Relaxed crystal structures

Mn2FeB4 (Pmmm), relaxed in r2SCAN:
{"group": "Pmmm", "cell": {"a": 2.968, "b": 12.829, "c": 2.945}, "sites": [["Mn", "1c", 0, 0, 0.5], ["Mn", "1f", 0.5, 0.5, 0], ["Mn", "2p", 0.5, 0.3107, 0.5], ["Fe", "2m", 0, 0.1875, 0], ["B", "2p", 0.5, 0.1404, 0.5], ["B", "2o", 0.5, 0.0666, 0], ["B", "2m", 0, 0.3589, 0], ["B", "2n", 0, 0.4333, 0.5]]}

MnFe3B5 (Cmcm), relaxed in r2SCAN:
{"group": "Cmcm", "cell": {"a": 2.906, "b": 33.374, "c": 2.959}, "sites": [["Mn", "4c", 0, 0.6536, 0.25], ["Fe", "4c", 0, 0.0327, 0.25], ["Fe", "4c", 0, 0.4179, 0.25], ["Fe", "4c", 0, 0.2749, 0.25], ["B", "4c", 0, 0.4847, 0.25], ["B", "4c", 0, 0.099, 0.25], ["B", "4c", 0, 0.8722, 0.25], ["B", "4c", 0, 0.8204, 0.25], ["B", "4c", 0, 0.2084, 0.25]]}

Mn2FeB6 (P63/mmc), relaxed in r2SCAN:
{"group": "P6_3/mmc", "cell": {"a": 2.775, "c": 20.493}, "sites": [["Fe", "2c", "1/3", "2/3", 0.25], ["Mn", "4f", "1/3", "2/3", 0.5843], ["B", "4f", "1/3", "2/3", 0.3511], ["B", "4f", "1/3", "2/3", 0.4825], ["B", "4f", "1/3", "2/3", 0.685]]}

Re2FeB6 (P63/mmc), relaxed in r2SCAN:
{"group": "P6_3/mmc", "cell": {"a": 2.878, "c": 21.633}, "sites": [["Fe", "2c", "1/3", "2/3", 0.25], ["Re", "4f", "1/3", "2/3", 0.5869], ["B", "4f", "1/3", "2/3", 0.3444], ["B", "4f", "1/3", "2/3", 0.4839], ["B", "4f", "1/3", "2/3", 0.689]]}

W2FeB6 (P63/mmc), relaxed in r2SCAN:
{"group": "P6_3/mmc", "cell": {"a": 2.904, "c": 22.255}, "sites": [["Fe", "2c", "1/3", "2/3", 0.25], ["W", "4f", "1/3", "2/3", 0.587], ["B", "4f", "1/3", "2/3", 0.3416], ["B", "4f", "1/3", "2/3", 0.4861], ["B", "4f", "1/3", "2/3", 0.6873]]}

WReFeB6 (Pnma), relaxed in r2SCAN:
{"group": "Pnma", "cell": {"a": 21.965, "b": 2.892, "c": 5.001}, "sites": [["Fe", "4c", 0.2492, 0.25, 0.0833], ["W", "4c", 0.5872, 0.25, 0.0844], ["Re", "4c", 0.9133, 0.25, 0.0813], ["B", "4c", 0.3422, 0.25, 0.0843], ["B", "4c", 0.1562, 0.25, 0.082], ["B", "4c", 0.4857, 0.25, 0.0837], ["B", "4c", 0.0154, 0.25, 0.083], ["B", "4c", 0.6879, 0.25, 0.0826], ["B", "4c", 0.8116, 0.25, 0.0837]]}
